Relaxed structures: Fm-3m TaC(100) on Pnma BeAl2O4(100)

7 cells of TaC(100) on 3 of BeAl2O4(100), with [013] along [01-1]; the film is strained by +4.5% and −0.4% in the plane and −0.4% along its normal. The learned potential PET-MAD placed the film on the substrate, for up to three pairs of terminations. DFT then relaxed up to 6 Å on each side of the interface, with the rest of the substrate held and the rest of the film rigid, and the same atoms of each slab alone.

The interface (48 Al, 24 Be, 42 C, 96 O and 42 Ta atoms), relaxed in r2SCAN+rVV10:
252
Lattice="4.4146 5.4603 0 -8.8292 5.4603 0 0 0 44.8" pbc="T T F"
O -1.108 2.645 6.979
Al -6.339 4.096 6.994
Al -1.924 4.096 6.994
Al 2.491 4.096 6.994
O -5.521 5.545 6.978
O -1.106 5.545 6.978
O 3.308 5.545 6.978
O -5.522 8.106 6.979
O -1.108 8.106 6.979
Be -1.861 1.365 7.549
Be -6.275 6.825 7.549
Be -1.86 6.825 7.549
O 1.054 1.364 7.815
O -3.361 6.824 7.815
O 1.054 6.824 7.815
O -3.348 4.095 7.916
O 1.066 4.095 7.916
O -3.348 9.555 7.916
Al 0.044 0.066 8.526
Al 0.044 2.663 8.525
Al -4.371 5.526 8.526
Al 0.044 5.526 8.526
Al -4.37 8.123 8.525
Al 0.044 8.123 8.525
O -1.099 1.365 9.184
O -5.514 6.825 9.184
O -1.099 6.825 9.184
O -5.372 4.095 9.335
O -0.958 4.095 9.335
O -5.372 9.555 9.335
Be -2.497 4.094 9.558
Be 1.917 4.094 9.558
Be -2.497 9.554 9.558
O -3.281 2.83 10.114
O 1.133 2.83 10.114
O -7.696 5.359 10.114
O -3.281 5.359 10.114
O 1.133 5.359 10.114
O -3.281 8.29 10.114
Al -6.632 6.824 10.663
Al -2.217 6.824 10.663
Al 2.197 6.824 10.663
Al -4.44 4.095 11.107
Al -0.026 4.095 11.107
Al -4.44 9.555 11.107
O -1.075 2.647 11.701
O -5.489 5.544 11.701
O -1.075 5.544 11.701
O 3.34 5.544 11.701
O -5.489 8.107 11.701
O -1.075 8.107 11.701
Be -0.291 1.365 12.362
O -7.562 6.825 12.386
Be -4.706 6.825 12.362
O -3.148 6.825 12.386
Be -0.291 6.825 12.362
O 1.267 6.825 12.386
O -3.348 4.095 12.604
O 1.067 4.095 12.604
O -3.348 9.556 12.604
Al -2.207 2.73 13.233
Al 2.207 2.73 13.233
Al -6.622 5.46 13.233
Al -2.207 5.46 13.233
Al 2.207 5.46 13.233
Al -2.207 8.191 13.233
O -1.067 1.365 13.862
O -5.481 6.825 13.862
O -1.067 6.825 13.862
O -5.681 4.095 14.081
Be -4.123 4.095 14.104
O -1.267 4.095 14.081
Be 0.291 4.095 14.104
O 3.148 4.095 14.081
Be -4.123 9.556 14.104
O -3.34 2.813 14.765
O 1.075 2.813 14.765
O -7.755 5.377 14.765
O -3.34 5.377 14.765
O 1.075 5.377 14.765
O -3.34 8.274 14.765
Al 0.022 1.365 15.366
Al -4.392 6.825 15.366
Al 0.022 6.825 15.366
Al -6.6 4.095 15.789
Al -2.185 4.095 15.789
Al 2.23 4.095 15.789
O -1.133 2.647 16.39
O -5.547 5.544 16.39
O -1.133 5.544 16.39
O 3.282 5.544 16.39
O -5.547 8.107 16.39
O -1.133 8.107 16.39
Be -1.916 1.365 17.051
O 0.94 1.365 17.074
Be -6.331 6.825 17.051
O -3.474 6.825 17.074
Be -1.916 6.825 17.051
O 0.94 6.825 17.074
O -3.274 4.095 17.292
O 1.141 4.095 17.292
O -3.274 9.556 17.292
Al 0 0 17.922
Al -4.415 2.73 17.922
Al 0 2.73 17.922
Al -4.415 5.46 17.922
Al 0 5.46 17.922
Al -4.415 8.191 17.922
O -1.141 1.365 18.551
O -5.555 6.825 18.551
O -1.141 6.825 18.551
O -5.355 4.095 18.769
Be -2.499 4.095 18.793
O -0.941 4.095 18.769
Be 1.916 4.095 18.793
O -5.355 9.556 18.769
Be -2.499 9.556 18.793
O -3.282 2.814 19.454
O 1.133 2.814 19.454
O -7.697 5.377 19.454
O -3.282 5.377 19.454
O 1.133 5.377 19.454
O -3.282 8.274 19.454
Al 2.175 6.832 20.032
Al -6.641 6.828 20.058
Al -2.237 6.82 20.058
Al -4.446 4.093 20.518
Al -0.024 4.106 20.494
Al -4.407 9.538 20.47
O 3.366 5.557 21.026
O -1.076 8.078 21.049
O -1.079 2.627 21.051
O -1.101 5.531 21.051
O -5.47 5.572 21.065
O -5.493 8.129 21.08
Be -0.258 1.375 21.626
O -7.546 6.838 21.73
Be -0.321 6.796 21.692
Be -4.712 6.853 21.7
O -3.17 6.806 21.799
O 1.238 6.804 21.816
O -3.322 9.541 21.949
O 1.056 4.177 22.036
O -3.385 4.05 22.079
Al 2.302 5.394 22.509
Al -2.21 2.733 22.588
Al -6.567 5.427 22.617
Al -2.24 5.38 22.616
Al -2.179 8.248 22.612
Al 2.2 2.778 22.653
O -1.205 1.33 23.246
O -1.172 6.785 23.178
O -5.491 6.861 23.269
O -1.324 4.032 23.37
O -5.604 4.1 23.363
O 3.189 4.125 23.439
Be -4.069 9.597 23.503
Be 0.187 4.018 23.628
Be -4.165 4.074 23.833
O 0.985 2.722 23.988
O -7.741 5.432 23.997
O -3.27 8.329 24.168
Al 0.128 1.306 24.4
O -3.388 5.46 24.411
O -3.629 2.677 24.531
Al -0.298 6.741 24.644
Al -4.289 6.994 24.557
O 0.51 5.193 24.658
C -1.131 6.831 26.521
C -4.394 7.537 26.567
Ta -3.558 2.528 26.749
C 1.364 2.926 26.723
C -1.746 3.698 26.675
C -4.999 4.478 26.675
Ta 0.215 4.763 26.703
C -8.143 5.268 26.695
Ta -2.98 5.521 26.686
Ta -2.527 8.919 26.689
C 2.036 6.063 26.751
Ta -0.562 1.761 26.948
Ta 3.183 4.16 26.86
Ta -6.326 6.51 26.868
Ta -1.165 6.819 28.83
C -2.43 8.76 28.829
C -3.685 2.543 28.906
C 3.243 4.103 28.913
Ta -4.909 4.403 28.879
C 0.092 4.888 28.901
C -3.053 5.648 28.853
C -6.213 6.441 28.906
Ta -4.258 7.509 28.867
C -0.534 1.749 28.989
Ta 1.325 2.976 28.989
Ta -1.825 3.803 28.955
Ta -8.077 5.215 28.958
Ta 1.903 6.125 28.988
Ta -0.519 1.73 31.145
Ta -3.709 2.546 31.107
Ta 3.267 4.064 31.098
C -4.955 4.492 31.121
Ta 0.107 4.865 31.119
C -8.101 5.26 31.15
Ta -3.064 5.68 31.085
Ta -6.21 6.436 31.095
C -1.169 6.828 31.11
C -4.313 7.6 31.106
Ta -2.434 8.784 31.081
C 1.361 2.921 31.168
C -1.798 3.704 31.153
C 1.99 6.042 31.16
C -0.533 1.752 33.337
C -3.686 2.532 33.337
Ta 1.359 2.922 33.337
Ta -1.794 3.702 33.337
C 3.251 4.092 33.337
Ta -4.947 4.482 33.337
C 0.098 4.872 33.337
Ta -8.101 5.262 33.337
C -3.055 5.652 33.337
Ta 1.99 6.042 33.337
C -6.208 6.432 33.337
Ta -1.163 6.822 33.337
Ta -4.316 7.603 33.337
C -2.425 8.773 33.337
Ta -0.533 1.751 35.5
Ta -3.686 2.531 35.5
Ta 3.251 4.091 35.5
Ta 0.098 4.872 35.5
Ta -3.056 5.652 35.5
Ta -6.209 6.432 35.5
Ta -2.425 8.772 35.5
C 1.359 2.921 35.572
C -1.794 3.701 35.572
C -4.947 4.481 35.572
C -8.101 5.261 35.572
C 1.99 6.041 35.572
C -1.163 6.821 35.572
C -4.317 7.601 35.572
Ta 1.361 2.925 37.619
Ta -1.792 3.705 37.619
Ta -4.946 4.485 37.619
Ta -8.099 5.265 37.619
Ta 1.992 6.045 37.619
Ta -1.162 6.825 37.619
Ta -4.315 7.605 37.619
C -0.531 1.754 37.83
C -3.685 2.534 37.83
C 3.253 4.094 37.83
C 0.099 4.874 37.83
C -3.054 5.654 37.83
C -6.207 6.434 37.83
C -2.423 8.774 37.83

The strained slab of Fm-3m TaC(100) alone (42 C and 42 Ta atoms), relaxed in r2SCAN+rVV10:
84
Lattice="4.4146 5.4603 0 -8.8292 5.4603 0 0 0 25.6" pbc="T T F"
C 1.361 2.953 7.222
C -1.792 3.733 7.222
C -4.946 4.513 7.222
C -8.099 5.293 7.222
C 1.992 6.073 7.222
C -1.162 6.853 7.222
C -4.315 7.633 7.222
Ta -0.531 1.782 7.405
Ta -3.684 2.563 7.405
Ta 3.253 4.123 7.405
Ta 0.1 4.903 7.405
Ta -3.054 5.683 7.405
Ta -6.207 6.463 7.405
Ta -2.423 8.803 7.405
C -0.531 1.782 9.46
C -3.684 2.562 9.46
Ta 1.361 2.953 9.522
Ta -1.792 3.733 9.522
C 3.253 4.122 9.46
Ta -4.946 4.513 9.522
C 0.1 4.902 9.46
Ta -8.099 5.293 9.522
C -3.054 5.683 9.46
Ta 1.992 6.073 9.522
C -6.207 6.463 9.46
Ta -1.162 6.853 9.522
Ta -4.315 7.633 9.522
C -2.423 8.803 9.46
Ta -0.531 1.784 11.673
Ta -3.684 2.564 11.673
C 1.361 2.955 11.717
C -1.793 3.735 11.717
Ta 3.253 4.124 11.673
C -4.946 4.515 11.717
Ta 0.099 4.904 11.673
C -8.099 5.295 11.717
Ta -3.054 5.684 11.673
C 1.991 6.075 11.717
Ta -6.207 6.465 11.673
C -1.162 6.855 11.717
C -4.315 7.635 11.717
Ta -2.423 8.805 11.673
C -0.531 1.782 13.904
C -3.684 2.563 13.904
Ta 1.361 2.953 13.904
Ta -1.792 3.733 13.904
C 3.253 4.123 13.904
Ta -4.946 4.513 13.904
C 0.1 4.903 13.904
Ta -8.099 5.293 13.904
C -3.054 5.683 13.904
Ta 1.992 6.073 13.904
C -6.207 6.463 13.904
Ta -1.162 6.853 13.904
Ta -4.315 7.633 13.904
C -2.423 8.803 13.904
Ta -0.531 1.782 16.067
Ta -3.684 2.562 16.067
C 1.361 2.951 16.139
C -1.792 3.731 16.139
Ta 3.253 4.122 16.067
C -4.946 4.511 16.139
Ta 0.099 4.902 16.067
C -8.099 5.292 16.139
Ta -3.054 5.682 16.067
C 1.991 6.072 16.139
Ta -6.207 6.462 16.067
C -1.162 6.852 16.139
C -4.315 7.632 16.139
Ta -2.423 8.802 16.067
Ta 1.363 2.955 18.186
Ta -1.791 3.735 18.186
Ta -4.944 4.515 18.186
Ta -8.097 5.295 18.186
Ta 1.993 6.075 18.186
Ta -1.16 6.855 18.186
Ta -4.313 7.636 18.186
C -0.53 1.784 18.397
C -3.683 2.564 18.397
C 3.254 4.124 18.397
C 0.101 4.904 18.397
C -3.052 5.684 18.397
C -6.206 6.464 18.397
C -2.422 8.805 18.397
